Relaxed structures from a DFT study of F on O's site in amorphous InGaZnO4 (cooled at 270 K/ps)

They can include metastable forms and reference structures, such as a clean host or a free molecule. Learned potentials proposed many of the starting structures, and made any amorphous part.

A periodic cell (1 F, 24 Ga, 24 In, 95 O and 24 Zn atoms, charge +1), relaxed in r2SCAN:
168
Lattice="12.9558 0 0 0 12.9558 0 0 0 12.9558" pbc="T T T"
O 4.488 4.411 0.144
Zn 4.595 11.935 0.33
Ga 10.071 5.1 0.392
O 9.383 6.788 0.364
O 10.559 1.398 0.617
Zn 4.441 2.172 0.654
Zn 7.516 3.446 0.719
Ga 1.937 10.791 0.834
Ga 5.221 6.002 0.911
O 6.005 10.615 0.945
O 7.884 12.826 1.083
Zn 12.298 0.109 1.237
O 2.532 1.5 1.238
O 11.662 4.549 1.172
O 3.671 6.963 1.336
O 9.258 3.79 1.373
In 0.321 5.805 1.368
O 12.186 7.767 1.45
O 9.771 9.736 1.389
O 1.777 4.25 1.639
O 0.449 11.422 1.6
O 4.895 0.32 1.668
O 6.13 2.609 1.81
Ga 10.855 2.844 1.842
Zn 9.904 7.848 1.815
In 11.779 10.22 2
O 3.246 10.297 2.014
Zn 9.063 11.502 2.032
O 12.547 1.886 2.076
Ga 1.275 2.522 2.135
Ga 6.598 0.785 2.171
O 6.159 5.431 2.391
O 10.862 12.126 2.424
Zn 3.764 8.397 2.582
Ga 6.109 10.315 2.797
Zn 3.349 0.65 2.945
O 5.703 8.548 2.893
Ga 5.772 3.804 3.246
O 0.894 6.238 3.336
O 7.813 10.773 3.306
O 10.255 7.12 3.492
O 10.329 2.401 3.582
Zn 2.408 5.08 3.569
Zn 6.463 6.962 3.559
Zn 10.834 0.554 3.704
O 4.061 4.061 3.838
In 12.287 7.462 3.823
O 12.451 9.52 3.822
Ga 3.22 10.816 3.828
O 7.241 0.614 3.865
O 1.73 2.145 3.901
O 5.017 11.335 3.912
O 2.249 12.319 4.063
O 4.486 1.5 4.339
O 7.175 3.442 4.403
O 3.103 9.053 4.37
F 4.721 6.674 4.814
Ga 8.084 1.85 4.99
Ga 3.189 2.729 4.978
O 7.605 6.639 4.978
Ga 8.369 11.246 4.96
O 9.455 12.793 5.126
Zn 11.171 3.053 5.176
In 9.361 7.698 5.295
In 5.543 12.919 5.271
In 1.141 0.552 5.388
O 12.007 0.894 5.408
O 9.398 9.814 5.5
O 2.314 4.469 5.557
In 8.181 4.735 5.663
Ga 4.083 8.267 5.683
Zn 12.349 9.678 5.698
O 11.548 7.747 5.874
O 9.354 2.82 6.043
O 12.154 4.311 6.2
O 7.076 11.584 6.231
O 2.505 1.719 6.423
Zn 3.87 5.437 6.37
O 9.781 5.843 6.431
O 5.424 9.254 6.398
Ga 10.819 12.81 6.398
O 6.892 1.399 6.451
O 3.104 7.163 6.726
Ga 0.956 4.516 6.822
O 11.447 11.145 6.802
O 4.292 12.316 6.843
Ga 11.575 6.125 6.898
O 0.865 9.529 6.946
O 0.395 6.214 7.424
O 8.462 8.156 7.457
O 0.951 12.614 7.502
O 4.799 4.354 7.61
O 7.39 4.603 7.557
Ga 6.641 8.425 7.569
In 9.783 9.873 7.56
In 7.76 12.794 7.734
O 9.831 0.548 7.85
Zn 10.303 2.507 7.902
In 1.592 7.891 7.894
In 6.232 2.692 7.976
In 4.769 10.687 7.982
In 3.004 0.533 8.105
O 5.574 7.048 8.103
Zn 8.823 6.151 8.208
O 1.738 3.758 8.275
In 0.021 10.718 8.392
O 12.141 2.175 8.639
Ga 0.047 0.604 8.843
Ga 6.227 5.432 8.841
O 10.738 6.426 8.802
O 3.349 9.349 8.799
O 11.353 9.314 8.764
O 4.361 1.981 8.915
O 8.8 11.185 8.916
O 6.358 9.659 8.953
O 9.66 3.826 9.097
O 7.014 0.961 9.256
In 3.553 3.972 9.268
O 3.966 12.061 9.556
O 11.917 12.241 9.616
O 7.669 6.301 9.748
O 2.134 7.097 9.738
In 4.24 7.628 9.691
O 1.596 1.056 9.808
O 6.456 3.643 9.871
Ga 10.961 7.954 9.885
In 9.908 12.711 9.941
In 0.701 3.093 9.978
Ga 10.859 4.925 9.953
O 4.742 5.607 10.141
Zn 7.906 9.754 10.077
O 12.62 4.843 10.208
O 0.969 10.504 10.226
In 5.245 0.715 10.453
Ga 0.973 6.057 10.708
In 2.973 10.481 10.674
In 8.395 3.338 10.761
O 12.406 7.387 10.846
O 9.404 8.409 10.783
O 2.24 4.448 10.872
O 10.073 1.56 10.968
Zn 12.65 11.389 11.384
Zn 5.573 4.422 11.49
O 9.915 4.829 11.515
O 4.185 8.826 11.509
In 8.019 6.688 11.737
O 3.948 1.708 11.799
O 9.047 12.109 11.838
O 5.839 12.231 11.78
Zn 11.788 1.716 11.985
O 0.531 2.6 12.01
O 7.616 9.823 11.993
In 1.943 0.942 12.085
O 7.669 2.02 12.246
O 7.333 4.718 12.233
O 12.926 0.055 12.316
Zn 9.675 9.692 12.346
O 11.61 10.116 12.419
In 12.829 8.432 12.513
O 2.812 11.824 12.463
Ga 9.066 0.904 12.615
O 1.356 6.433 12.557
Ga 7.311 11.577 12.595
Zn 2.943 7.792 12.717
Zn 5.862 9.034 12.705
Zn 2.55 4.43 12.763
O 6.2 7.162 12.784
O 1.712 9.287 12.755

A periodic cell (1 F, 24 Ga, 24 In, 95 O and 24 Zn atoms, charge +1), relaxed in HSE06:
168
Lattice="12.9558 0 0 0 12.9558 0 0 0 12.9558" pbc="T T T"
O 4.477 4.432 0.146
Zn 4.586 11.955 0.331
Ga 10.066 5.101 0.394
O 9.366 6.781 0.384
O 10.57 1.388 0.603
Zn 4.435 2.159 0.649
Zn 7.532 3.446 0.71
Ga 1.919 10.75 0.819
Ga 5.227 6.022 0.894
O 5.995 10.632 0.948
O 7.879 12.844 1.078
Zn 12.277 0.095 1.216
O 2.537 1.489 1.222
O 11.665 4.561 1.157
O 3.697 6.997 1.321
O 9.275 3.779 1.362
In 0.314 5.811 1.359
O 12.187 7.766 1.446
O 9.907 9.793 1.373
O 0.36 11.327 1.486
O 4.905 0.334 1.672
O 1.764 4.244 1.658
O 6.137 2.622 1.811
Ga 10.885 2.845 1.816
Zn 9.993 7.872 1.764
O 12.566 1.874 2.029
O 3.205 10.287 2.025
Zn 9.083 11.544 2.017
Ga 1.284 2.506 2.116
Ga 6.603 0.8 2.177
In 11.774 10.259 2.253
O 6.14 5.449 2.382
O 10.876 12.159 2.484
Zn 3.792 8.407 2.588
Ga 6.129 10.33 2.793
Zn 3.343 0.639 2.946
O 5.73 8.567 2.9
Ga 5.764 3.828 3.234
O 0.864 6.217 3.328
O 7.839 10.785 3.294
Zn 6.48 6.968 3.55
O 10.28 7.213 3.493
O 10.397 2.451 3.565
Zn 2.366 5.019 3.556
Zn 10.831 0.602 3.756
Ga 3.224 10.805 3.833
O 7.251 0.645 3.87
O 1.744 2.117 3.88
O 4.067 4.051 3.873
In 12.297 7.426 3.866
O 12.572 9.47 3.919
O 5.018 11.336 3.901
O 2.226 12.291 4.049
O 4.48 1.465 4.348
O 7.143 3.491 4.42
O 3.13 9.05 4.386
F 4.746 6.679 4.832
Ga 8.002 1.905 5.011
Ga 3.188 2.7 4.968
O 7.638 6.633 4.956
Ga 8.389 11.232 4.961
O 9.494 12.74 5.129
Zn 11.128 3.129 5.175
In 9.367 7.692 5.301
In 5.542 12.902 5.274
In 1.149 0.529 5.385
O 12.03 0.847 5.429
O 2.278 4.449 5.539
O 9.387 9.79 5.528
In 8.157 4.754 5.707
Ga 4.088 8.258 5.704
Zn 12.369 9.615 5.789
O 11.545 7.721 5.891
O 9.321 2.831 6.023
O 12.13 4.344 6.217
O 7.093 11.604 6.214
Zn 3.848 5.403 6.326
O 2.504 1.698 6.407
O 5.416 9.251 6.42
Ga 10.835 12.774 6.405
O 6.859 1.404 6.458
O 9.76 5.861 6.468
O 3.128 7.143 6.748
Ga 0.938 4.521 6.817
O 11.454 11.111 6.827
O 4.293 12.302 6.841
Ga 11.561 6.131 6.952
O 0.895 9.503 7.009
O 0.398 6.217 7.425
O 8.448 8.167 7.486
O 0.973 12.596 7.485
O 4.779 4.365 7.611
O 7.353 4.561 7.568
Ga 6.634 8.459 7.599
In 9.793 9.854 7.581
In 7.767 12.797 7.724
O 9.829 0.536 7.838
Zn 10.306 2.484 7.938
In 1.614 7.855 7.913
In 6.197 2.682 7.984
In 4.753 10.686 7.986
In 3.005 0.525 8.089
Zn 8.827 6.224 8.241
O 5.609 7.081 8.182
O 1.73 3.755 8.252
In 0.03 10.704 8.414
O 12.164 2.171 8.61
Ga 0.073 0.606 8.805
Ga 6.213 5.419 8.842
O 10.75 6.442 8.835
O 3.378 9.333 8.817
O 11.363 9.279 8.766
O 4.335 1.982 8.904
O 6.375 9.73 8.938
O 8.824 11.189 8.906
O 9.671 3.811 9.123
O 6.958 0.935 9.216
In 3.535 3.971 9.248
O 3.962 12.058 9.546
O 11.937 12.252 9.565
In 4.22 7.613 9.721
O 1.605 1.059 9.782
O 7.689 6.184 9.78
O 2.109 7.109 9.774
O 6.413 3.622 9.879
In 9.94 12.684 9.927
In 0.707 3.091 9.956
Ga 10.858 4.932 9.967
Ga 10.964 7.978 9.953
O 4.721 5.601 10.131
Zn 7.903 9.783 10.083
O 12.619 4.83 10.197
O 1.017 10.546 10.21
In 5.222 0.703 10.428
In 8.352 3.435 10.746
Ga 0.951 6.05 10.732
In 2.995 10.486 10.665
O 2.24 4.43 10.842
O 9.336 8.365 10.763
O 10.131 1.514 10.938
O 12.37 7.338 10.938
Zn 12.663 11.415 11.341
Zn 5.554 4.439 11.49
O 9.907 4.846 11.521
O 4.168 8.832 11.517
In 8.023 6.699 11.743
O 3.949 1.673 11.796
O 9.022 12.138 11.817
O 5.825 12.255 11.78
Zn 11.816 1.695 11.967
O 0.549 2.584 11.974
O 7.619 9.869 12.006
O 11.502 10.046 11.998
In 1.949 0.942 12.066
O 7.724 2.065 12.207
O 7.31 4.741 12.247
O 0.001 0.046 12.311
Zn 9.635 9.754 12.316
In 12.734 8.514 12.537
O 2.804 11.792 12.472
Ga 9.102 0.936 12.55
O 1.401 6.343 12.573
Ga 7.296 11.625 12.594
Zn 2.901 7.781 12.713
Zn 5.857 9.053 12.705
Zn 2.546 4.48 12.752
O 6.211 7.183 12.77
O 1.655 9.246 12.761

A periodic cell (1 F, 24 Ga, 24 In, 95 O and 24 Zn atoms, charge -1), relaxed in r2SCAN:
168
Lattice="12.9558 0 0 0 12.9558 0 0 0 12.9558" pbc="T T T"
Zn 4.572 11.887 0.292
O 4.11 4.297 0.393
O 9.187 6.888 0.425
Ga 9.831 5.175 0.46
O 10.546 1.522 0.595
Zn 4.372 2.219 0.649
Zn 7.292 3.541 0.738
Ga 1.889 10.757 0.83
O 6.017 10.615 0.912
O 3.831 7.075 1.145
O 7.86 12.898 1.063
Zn 12.234 0.092 1.151
O 2.438 1.439 1.234
O 11.454 4.567 1.155
O 9.058 3.834 1.427
In 0.161 5.761 1.384
O 9.898 9.907 1.362
O 1.426 4.1 1.503
O 12.04 7.778 1.491
O 0.373 11.407 1.544
O 4.857 0.302 1.591
Zn 9.854 8.002 1.776
O 6.066 2.571 1.901
Ga 10.693 2.929 1.856
Ga 3.974 5.382 1.98
O 3.243 10.3 1.975
Zn 9.095 11.673 2.018
Ga 6.541 0.757 2.177
O 12.473 1.753 2.21
Ga 1.201 2.435 2.213
In 11.774 10.293 2.266
O 5.81 5.209 2.538
Zn 3.892 8.413 2.487
O 10.884 12.226 2.518
O 5.844 8.503 2.781
Ga 6.194 10.283 2.754
Zn 3.304 0.576 2.869
O 7.891 10.771 3.247
O 0.52 6.032 3.419
Zn 6.457 6.814 3.408
Ga 5.894 3.607 3.518
O 10.1 7.314 3.496
Zn 11.258 0.781 3.633
O 10.383 2.524 3.644
Zn 2.279 5.272 3.698
O 7.23 0.514 3.85
Ga 3.274 10.766 3.802
O 1.812 2.111 3.929
In 12.12 7.448 3.85
O 12.592 9.471 3.924
O 5.072 11.269 3.874
O 2.235 12.228 4.028
O 4.454 1.379 4.218
O 7.556 3.259 4.24
O 3.202 8.996 4.311
O 7.626 6.5 4.839
F 4.867 6.732 4.794
O 4.75 3.853 4.937
Ga 8.375 11.279 4.918
Ga 8.286 1.667 4.995
Ga 3.289 2.679 5.052
O 9.416 12.879 5.149
Zn 11.172 3.233 5.243
In 5.567 12.888 5.232
In 1.234 0.491 5.403
O 12.107 0.845 5.42
In 9.247 7.683 5.362
O 2.289 4.452 5.485
O 9.401 9.847 5.453
In 8.235 4.641 5.581
Ga 4.113 8.206 5.678
Zn 12.458 9.55 5.81
O 11.489 7.753 5.924
O 9.466 2.753 6.132
Zn 4.055 5.283 6.205
O 7.088 11.55 6.213
O 12.218 4.395 6.28
O 6.934 1.363 6.401
O 2.568 1.673 6.442
O 9.814 5.779 6.39
O 5.439 9.191 6.435
Ga 10.847 12.807 6.352
O 3.181 7.029 6.678
O 11.486 11.132 6.75
Ga 1.049 4.614 6.849
O 4.281 12.26 6.78
Ga 11.614 6.16 6.97
O 0.982 9.449 7.03
O 7.355 4.534 7.44
O 8.468 8.171 7.407
O 0.464 6.287 7.501
In 9.788 9.885 7.506
O 1.004 12.572 7.484
Ga 6.667 8.42 7.631
In 7.779 12.767 7.717
O 9.871 0.518 7.836
O 4.793 4.44 7.761
In 6.201 2.68 7.874
Zn 10.316 2.485 7.972
In 1.842 7.849 8.017
In 4.79 10.663 7.956
In 3.036 0.482 8.111
Zn 8.895 5.698 8.177
O 1.843 3.793 8.264
O 5.696 7.087 8.371
In 0.032 10.678 8.372
O 12.194 2.165 8.589
O 11.353 9.288 8.695
Ga 0.078 0.581 8.799
O 10.754 6.379 8.792
O 4.349 1.942 8.871
Ga 6.163 5.347 8.901
O 3.478 9.268 8.854
O 6.414 9.742 8.944
O 8.858 11.192 8.902
O 9.673 3.842 9.142
O 7.008 0.916 9.212
In 3.652 3.938 9.43
O 4 12.06 9.524
O 11.945 12.226 9.544
O 1.598 1.037 9.792
O 6.301 3.561 9.771
O 7.811 5.859 9.761
Ga 10.928 7.957 9.833
In 0.736 3.103 9.887
In 9.958 12.738 9.912
Ga 10.852 4.939 10.05
O 2.183 7.185 9.961
In 4.473 7.685 10.033
Zn 7.929 9.839 10.084
O 1.008 10.553 10.184
O 12.6 4.789 10.321
O 4.714 5.594 10.316
In 5.285 0.796 10.443
In 2.983 10.53 10.625
In 8.111 3.723 10.742
O 9.323 8.382 10.668
Ga 0.946 6.077 10.759
O 12.31 7.344 10.846
O 10.238 1.579 10.915
O 2.192 4.475 10.853
Zn 12.651 11.39 11.323
O 9.808 4.979 11.559
In 8.057 6.827 11.591
O 4.035 9.045 11.665
O 3.904 1.698 11.778
O 6.081 7.442 11.774
O 5.824 12.269 11.76
O 9.02 12.294 11.791
Zn 11.857 1.784 11.967
O 0.643 2.594 11.98
O 7.728 9.966 12.011
O 11.505 10.039 12.008
In 1.952 0.865 12.058
O 7.693 2.213 12.176
Zn 5.316 5.415 12.163
O 12.891 0.059 12.271
Zn 9.659 9.828 12.307
O 7.169 4.932 12.364
Ga 9.107 1.119 12.455
In 12.661 8.403 12.543
O 2.762 11.805 12.466
O 1.169 6.479 12.621
Ga 7.331 11.707 12.578
Zn 2.204 4.009 12.687
Zn 2.776 7.801 12.697
Zn 5.846 9.083 12.673
O 1.521 9.261 12.832

A periodic cell (1 F, 24 Ga, 24 In, 95 O and 24 Zn atoms, charge -1), relaxed in HSE06:
168
Lattice="12.9558 0 0 0 12.9558 0 0 0 12.9558" pbc="T T T"
Zn 4.576 11.901 0.296
O 4.109 4.288 0.389
Ga 9.831 5.202 0.445
O 9.18 6.909 0.409
O 10.556 1.558 0.576
Zn 4.368 2.205 0.655
Zn 7.31 3.55 0.739
Ga 1.883 10.736 0.832
O 6.001 10.609 0.916
O 11.455 4.577 1.114
O 3.838 7.078 1.138
O 7.845 12.888 1.081
Zn 12.261 0.084 1.155
O 2.443 1.431 1.233
O 9.065 3.878 1.432
In 0.162 5.748 1.376
O 9.941 9.925 1.379
O 1.413 4.088 1.487
O 12.033 7.723 1.472
O 0.36 11.38 1.537
O 4.857 0.305 1.608
Ga 10.694 2.963 1.829
Zn 9.877 8.006 1.764
O 6.08 2.569 1.905
Ga 3.971 5.384 1.971
O 3.219 10.283 1.989
Zn 9.096 11.691 2.036
Ga 6.539 0.756 2.193
O 12.496 1.742 2.186
Ga 1.216 2.43 2.208
In 11.763 10.344 2.336
O 5.807 5.211 2.537
Zn 3.903 8.409 2.49
O 10.886 12.261 2.535
O 5.849 8.509 2.798
Ga 6.193 10.286 2.753
Zn 3.296 0.564 2.883
O 7.884 10.786 3.257
O 0.493 6.023 3.408
Zn 6.463 6.812 3.405
Ga 5.901 3.616 3.51
O 10.099 7.354 3.502
Zn 11.301 0.841 3.626
O 10.443 2.587 3.618
Zn 2.262 5.278 3.702
In 12.111 7.442 3.834
Ga 3.272 10.749 3.808
O 7.21 0.527 3.872
O 1.815 2.092 3.923
O 12.59 9.453 3.93
O 5.065 11.258 3.88
O 2.227 12.203 4.043
O 4.437 1.341 4.25
O 7.545 3.264 4.267
O 3.208 8.985 4.323
O 7.652 6.497 4.822
F 4.893 6.728 4.824
O 4.721 3.838 4.898
Ga 8.367 11.28 4.931
Ga 8.251 1.667 5.036
Ga 3.278 2.657 5.048
Zn 11.135 3.319 5.228
In 5.559 12.869 5.245
O 9.395 12.881 5.168
In 1.241 0.463 5.412
O 12.126 0.775 5.408
In 9.251 7.686 5.367
O 2.277 4.447 5.487
O 9.392 9.85 5.466
In 8.217 4.653 5.591
Ga 4.118 8.199 5.687
Zn 12.453 9.528 5.824
O 11.486 7.738 5.909
O 9.466 2.754 6.125
Zn 4.048 5.265 6.191
O 7.088 11.566 6.224
O 12.212 4.419 6.29
Ga 10.839 12.79 6.341
O 6.921 1.367 6.428
O 2.554 1.659 6.441
O 9.808 5.777 6.391
O 5.424 9.191 6.456
O 3.184 7.026 6.686
Ga 1.042 4.628 6.845
O 11.476 11.12 6.76
O 4.293 12.258 6.808
Ga 11.611 6.171 6.979
O 0.97 9.433 7.053
O 7.351 4.524 7.442
O 8.459 8.193 7.392
O 0.464 6.297 7.496
In 9.781 9.885 7.512
O 1.013 12.556 7.489
Ga 6.666 8.435 7.641
In 7.781 12.772 7.725
O 9.87 0.512 7.835
O 4.801 4.437 7.754
In 6.193 2.671 7.904
Zn 10.331 2.479 7.979
In 1.845 7.838 8.014
In 4.779 10.657 7.968
In 3.036 0.484 8.109
Zn 8.909 5.652 8.187
O 1.836 3.804 8.256
O 5.71 7.099 8.39
In 0.024 10.667 8.376
O 12.214 2.152 8.58
O 11.341 9.281 8.693
Ga 0.092 0.57 8.794
O 10.758 6.382 8.797
O 4.331 1.954 8.883
Ga 6.164 5.351 8.894
O 3.485 9.262 8.863
O 6.421 9.768 8.936
O 8.865 11.201 8.898
O 6.953 0.895 9.198
O 9.686 3.842 9.153
In 3.639 3.959 9.403
O 3.981 12.052 9.53
O 11.956 12.219 9.537
O 1.605 1.036 9.781
O 6.309 3.577 9.768
O 7.813 5.856 9.763
Ga 10.922 7.963 9.845
In 0.746 3.098 9.873
O 2.169 7.179 9.95
In 9.981 12.723 9.9
In 4.47 7.683 10.032
Ga 10.862 4.948 10.056
Zn 7.925 9.856 10.092
O 1.015 10.559 10.172
O 12.607 4.777 10.314
O 4.706 5.597 10.304
In 5.247 0.761 10.43
In 2.976 10.519 10.623
In 8.103 3.769 10.741
O 9.308 8.383 10.662
O 2.196 4.469 10.835
Ga 0.943 6.072 10.758
O 10.293 1.557 10.884
O 12.288 7.327 10.866
Zn 12.655 11.373 11.323
O 9.807 4.994 11.551
In 8.047 6.84 11.582
O 6.09 7.474 11.736
O 4.016 9.035 11.653
O 3.907 1.654 11.79
O 5.827 12.279 11.766
O 9.012 12.338 11.774
Zn 11.889 1.77 11.973
O 0.675 2.575 11.953
O 7.746 10.006 12.021
O 11.498 10.005 11.956
In 1.961 0.85 12.053
Zn 5.311 5.4 12.146
O 7.748 2.258 12.167
O 12.912 0.042 12.274
Zn 9.664 9.823 12.324
Ga 9.151 1.156 12.402
O 7.165 4.955 12.366
O 2.759 11.784 12.473
O 1.168 6.462 12.616
In 12.643 8.392 12.554
Ga 7.34 11.742 12.576
Zn 2.207 4 12.674
Zn 2.759 7.793 12.702
Zn 5.837 9.1 12.654
O 1.496 9.246 12.84

A periodic cell (24 Ga, 24 In, 96 O and 24 Zn atoms), relaxed in r2SCAN:
168
Lattice="12.9558 0 0 0 12.9558 0 0 0 12.9558" pbc="T T T"
O 1.624 9.026 0.295
Zn 4.763 11.64 0.34
O 4.123 4.205 0.386
O 4.571 6.926 0.352
O 10.706 1.61 0.519
Ga 9.983 5.207 0.475
O 9.102 6.809 0.514
Zn 4.447 2.174 0.619
Zn 7.387 3.61 0.737
Ga 1.95 10.732 0.843
Zn 12.331 0.136 1.149
O 5.767 10.072 1.081
O 7.84 12.708 1.095
O 2.523 1.483 1.238
O 11.594 4.571 1.179
O 9.164 3.852 1.396
O 12.053 7.565 1.446
O 9.856 9.815 1.387
In 0.327 5.76 1.537
O 4.9 0.146 1.599
O 1.622 4.169 1.593
Ga 4.255 5.588 1.649
O 0.515 11.508 1.607
O 6.137 2.501 1.793
Zn 9.609 8.002 1.845
Ga 10.802 2.946 1.851
In 11.82 10.329 1.973
Ga 6.588 0.669 2.114
O 3.181 10.259 2.128
Zn 9.019 11.483 2.068
O 12.547 1.79 2.215
Ga 1.27 2.491 2.211
O 10.848 12.214 2.378
O 5.81 5.129 2.544
O 3.044 6.541 2.691
Zn 3.273 8.414 2.661
Zn 3.4 0.66 2.843
Ga 5.996 10.091 2.905
O 7.743 10.578 3.309
Ga 5.782 3.358 3.514
O 9.864 7.229 3.519
O 5.364 8.339 3.53
Zn 11.211 0.699 3.564
O 10.387 2.465 3.606
O 0.359 6.062 3.623
Zn 6.333 6.606 3.585
In 11.9 7.494 3.742
O 7.235 0.492 3.821
O 12.369 9.505 3.777
O 1.821 2.197 3.938
Ga 3.189 10.911 3.899
O 5.018 11.275 3.96
O 2.296 12.45 4.02
O 4.613 1.667 4.105
O 7.467 3.232 4.261
Zn 2.135 5.972 4.338
O 2.924 9.245 4.574
O 4.587 4.125 4.714
Ga 8.263 11.214 4.949
Ga 8.301 1.646 4.968
Ga 3.223 2.851 5.013
O 7.412 6.506 5.081
O 9.373 12.803 5.145
In 5.566 0.037 5.196
Zn 11.188 3.15 5.216
Ga 4.408 8.403 5.244
In 1.215 0.608 5.403
O 12.076 0.839 5.361
In 9.168 7.675 5.429
O 2.256 4.497 5.575
In 8.214 4.589 5.608
O 9.267 9.817 5.587
Zn 12.383 9.594 5.682
O 3.372 7.016 5.948
O 11.415 7.778 5.873
O 9.454 2.75 6.088
O 6.983 11.602 6.221
Zn 4.142 5.27 6.256
O 9.808 5.763 6.342
O 5.602 9.184 6.333
Ga 10.843 12.764 6.311
O 6.947 1.37 6.393
O 2.647 1.737 6.389
O 12.16 4.291 6.382
O 11.483 11.105 6.747
O 4.219 12.31 6.661
Ga 0.996 4.513 6.909
Ga 11.642 6.163 6.862
O 0.916 9.429 6.908
O 0.556 6.317 7.208
O 1.053 12.59 7.45
O 7.411 4.484 7.494
O 8.524 8.066 7.525
In 2.008 7.836 7.609
Ga 6.724 8.388 7.603
In 9.753 9.875 7.627
O 4.847 4.386 7.731
In 4.839 10.685 7.737
In 7.835 12.759 7.703
O 9.945 0.587 7.782
Zn 10.427 2.527 7.945
In 6.282 2.627 7.95
In 3.064 0.516 8.062
Zn 8.97 5.767 8.162
O 5.672 7.035 8.188
O 1.888 3.768 8.291
In 0.071 10.619 8.34
O 12.313 2.158 8.553
O 3.494 9.265 8.596
O 10.896 6.345 8.743
Ga 0.144 0.552 8.806
O 11.369 9.32 8.763
O 6.435 9.814 8.792
O 4.398 1.91 8.887
Ga 6.228 5.354 8.855
O 8.878 11.294 8.869
O 9.723 3.863 9.117
O 7.032 0.905 9.213
In 3.735 3.918 9.421
O 4.078 12.017 9.423
O 2.327 6.979 9.508
O 12.041 12.176 9.563
O 7.867 5.881 9.738
O 1.672 0.994 9.803
O 6.294 3.598 9.803
In 4.437 7.673 9.823
Ga 11.127 7.879 9.811
In 10.064 12.784 9.816
In 0.82 3.067 9.918
Ga 10.941 4.891 10.03
O 1.048 10.464 10.188
O 12.701 4.796 10.296
O 4.803 5.651 10.261
In 5.316 0.653 10.419
Zn 7.264 9.691 10.441
In 3.049 10.521 10.491
Ga 1.124 6.077 10.612
In 8.134 3.841 10.707
O 12.667 7.458 10.708
O 10.51 1.68 10.78
O 2.312 4.471 10.838
O 9.717 8.203 10.931
O 6.453 8.012 11.201
Zn 12.738 11.348 11.349
O 3.912 8.906 11.481
O 9.901 5.023 11.556
In 8.167 6.852 11.579
O 5.929 12.097 11.745
O 9.17 12.565 11.699
O 4.021 1.576 11.782
Zn 12.05 1.792 11.954
O 0.831 2.589 12.02
In 2.08 0.792 12.086
O 7.841 2.323 12.142
Zn 5.27 5.302 12.069
O 8.041 10.137 12.079
O 0.065 0.045 12.263
Ga 9.355 1.369 12.268
O 7.138 5.029 12.348
Zn 9.881 9.663 12.288
Ga 7.606 11.874 12.395
O 11.78 10.088 12.475
O 2.889 11.669 12.454
O 1.328 6.385 12.559
In 12.807 8.25 12.572
Zn 2.189 4.032 12.693
Zn 2.87 7.662 12.674
Zn 5.561 8.658 12.777
